Relaxed structures: R-3 BiI3(0001) on R-3m RbHoSe2(0001)

2 cells of BiI3(0001) on 6 of RbHoSe2(0001), with [1-210] along [1-100]; the film is strained by −4.3% and −4.3% in the plane and +3.8% along its normal. The learned potential PET-MAD placed the film on the substrate, for up to three pairs of terminations. DFT then relaxed up to 6 Å on each side of the interface, with the rest of the substrate held and the rest of the film rigid, and the same atoms of each slab alone.

The interface (12 Bi, 18 Ho, 36 I, 18 Rb and 36 Se atoms), relaxed in r2SCAN+rVV10:
120
Lattice="-6.2643 -3.6167 0 6.2643 -10.85 0 0 0 57.6" pbc="T T F"
Rb 2.071 -10.864 6.776
Rb -0.017 -7.248 6.776
Rb -2.105 -3.631 6.776
Se -0.012 -12.063 8.898
Se -2.1 -8.447 8.898
Se 2.098 -8.434 8.892
Se -4.188 -4.83 8.898
Se 0.01 -4.817 8.892
Se -2.079 -1.201 8.892
Ho -0.02 -9.656 10.467
Ho 4.189 -9.64 10.458
Ho -2.108 -6.039 10.467
Ho 2.1 -6.023 10.458
Ho -4.196 -2.423 10.467
Ho 0.012 -2.407 10.458
Se 2.088 -10.85 12.041
Se 0 -7.233 12.041
Se 4.176 -7.233 12.041
Se -2.088 -3.617 12.041
Se 2.088 -3.617 12.041
Se 0 0 12.041
Rb 0 -12.056 14.439
Rb -2.088 -8.439 14.439
Rb 2.088 -8.439 14.439
Rb -4.176 -4.822 14.439
Rb 0 -4.822 14.439
Rb -2.088 -1.206 14.439
Se 0 -9.645 16.836
Se 4.176 -9.645 16.836
Se -2.088 -6.028 16.836
Se 2.088 -6.028 16.836
Se -4.176 -2.411 16.836
Se 0 -2.411 16.836
Ho 2.088 -10.85 18.388
Ho 0 -7.233 18.388
Ho 4.176 -7.233 18.388
Ho -2.088 -3.617 18.388
Ho 2.088 -3.617 18.388
Ho 0 0 18.388
Se 0 -12.056 19.94
Se -2.088 -8.439 19.94
Se 2.088 -8.439 19.94
Se -4.176 -4.822 19.94
Se 0 -4.822 19.94
Se -2.088 -1.206 19.94
Rb 0 -9.645 22.337
Rb 4.176 -9.645 22.337
Rb -2.088 -6.028 22.337
Rb 2.088 -6.028 22.337
Rb -4.176 -2.411 22.337
Rb 0 -2.411 22.337
Se -2.082 -10.843 24.72
Se 2.086 -10.849 24.726
Se -4.171 -7.228 24.723
Se -0.006 -7.234 24.729
Se -6.256 -3.612 24.72
Se -2.093 -3.618 24.729
Ho -0.011 -12.06 26.287
Ho -2.105 -8.445 26.294
Ho 2.107 -8.423 26.283
Ho -4.192 -4.83 26.294
Ho 0.017 -4.81 26.288
Ho -2.067 -1.194 26.283
Se 2.081 -13.259 27.811
Se -0.004 -9.647 27.811
Se 4.196 -9.631 27.814
Se -2.096 -6.03 27.813
Se 2.099 -6.02 27.826
Se 0.011 -2.402 27.826
Rb 2.119 -10.828 29.955
Rb -0.01 -7.242 29.972
Rb -2.105 -3.615 29.972
I 4.338 -9.546 32.823
I 2.221 -5.918 32.842
I 0.149 -2.34 32.842
I 2.127 -13.16 32.927
I 0.1 -9.647 32.923
I -1.894 -5.907 32.978
Bi 4.315 -11.968 34.742
Bi 2.225 -8.349 34.742
Bi -1.988 -8.368 34.852
Bi -4.074 -4.756 34.856
I 2.173 -10.785 36.608
I 0.136 -7.115 36.645
I 0.105 -14.331 36.662
I -1.934 -10.817 36.663
I -4.123 -7.181 36.709
I -1.931 -3.545 36.651
I 0.151 -9.557 40.048
I 0.151 -2.324 40.048
I 4.265 -9.54 40.057
I 2.194 -5.988 40.051
I -2 -5.924 40.057
I -4.07 -2.372 40.051
Bi 0.118 -11.976 41.936
Bi 4.293 -11.981 41.924
Bi -1.971 -8.365 41.924
Bi 0.118 -4.743 41.936
I -2.009 -10.784 43.808
I 2.215 -10.735 43.809
I 0.143 -7.182 43.807
I -4.049 -7.118 43.809
I -6.121 -3.565 43.807
I -2.009 -3.551 43.808
I 2.25 -13.161 47.182
I 4.295 -9.62 47.184
I 0.072 -9.54 47.178
I -1.969 -6.004 47.184
I 2.25 -5.927 47.182
I 0.072 -2.307 47.178
Bi 2.203 -8.362 49.04
Bi -4.061 -4.745 49.04
Bi 0.117 -11.975 49.052
Bi 0.117 -4.741 49.052
I 0.067 -14.412 50.912
I 2.253 -10.798 50.912
I -1.976 -10.716 50.91
I -4.011 -7.182 50.912
I 0.067 -7.178 50.912
I -1.976 -3.483 50.91

The strained slab of R-3 BiI3(0001) alone (12 Bi and 36 I atoms), relaxed in r2SCAN+rVV10:
48
Lattice="-6.2643 -3.6167 0 6.2643 -10.85 0 0 0 32" pbc="T T F"
I 2.177 -13.143 7.025
I 0.13 -9.614 7.027
I 4.357 -9.532 7.023
I -1.905 -5.914 7.026
I 2.177 -5.91 7.022
I 0.132 -2.381 7.024
Bi 4.311 -11.968 8.885
Bi -1.956 -8.352 8.886
Bi 2.221 -8.347 8.889
Bi -4.045 -4.733 8.889
I 2.176 -10.783 10.748
I -4.096 -7.17 10.747
I 0.136 -14.324 10.751
I -1.912 -10.791 10.754
I 0.135 -7.093 10.75
I -1.915 -3.556 10.753
I 0.169 -9.537 14.113
I 4.282 -9.52 14.123
I 2.212 -5.968 14.117
I -1.982 -5.903 14.123
I -4.053 -2.351 14.117
I 0.169 -2.303 14.113
Bi 0.136 -11.956 16.002
Bi 4.311 -11.961 15.99
Bi -1.953 -8.344 15.99
Bi 0.136 -4.722 16.002
I -1.991 -10.764 17.874
I 2.233 -10.714 17.874
I 0.161 -7.161 17.872
I -4.031 -7.098 17.874
I -6.103 -3.545 17.872
I -1.991 -3.53 17.874
I 2.268 -13.14 21.248
I 4.313 -9.6 21.249
I 0.09 -9.52 21.244
I -1.951 -5.983 21.249
I 2.268 -5.907 21.248
I 0.09 -2.287 21.244
Bi 0.135 -11.954 23.118
Bi 2.221 -8.341 23.106
Bi -4.043 -4.725 23.106
Bi 0.135 -4.721 23.118
I 0.085 -14.391 24.978
I 2.271 -10.778 24.978
I -1.958 -10.696 24.976
I -3.993 -7.161 24.978
I 0.085 -7.158 24.978
I -1.958 -3.462 24.976
